Relaxed surfaces of Mn4Sn2CuSb2 (Pmm2)

Miller indices refer to the conventional cell with roughly a = 4.3 Å, b = 5.6 Å, c = 7.5 Å. A slab's termination, or an adsorbate's site, needn't be the most stable one. Unless it was free, the lattice is the bulk crystal's, which may come from another functional.

A (001) slab (1 Cu, 4 Mn, 2 Sb and 2 Sn atoms, net moment 14.4 μB), relaxed in RPBE with the first 3 atoms held:
9
Lattice="4.2306 0 0 0 5.7014 0 0 0 20.618" pbc="T T F"
Cu 0 0 9.741
Sb 0 2.851 9.777
Sn 2.115 0 11.29
Sn 0 0 7.057
Mn 2.115 1.373 8.55
Mn 2.115 4.328 8.55
Mn 0 1.497 12.264
Mn 0 4.204 12.264
Sb 2.115 2.851 13.424

A (001) slab (1 Cu, 4 Mn, 2 Sb and 2 Sn atoms, net moment 14.4 μB), relaxed in RPBE with the first 5 atoms held:
9
Lattice="4.2306 0 0 0 5.7014 0 0 0 20.618" pbc="T T F"
Sn 0 0 5.807
Mn 2.115 1.373 7.3
Mn 2.115 4.328 7.3
Cu 0 0 8.491
Sb 0 2.851 8.527
Sn 2.115 0 10.168
Mn 0 1.508 11.038
Mn 0 4.193 11.038
Sb 2.115 2.851 12.21
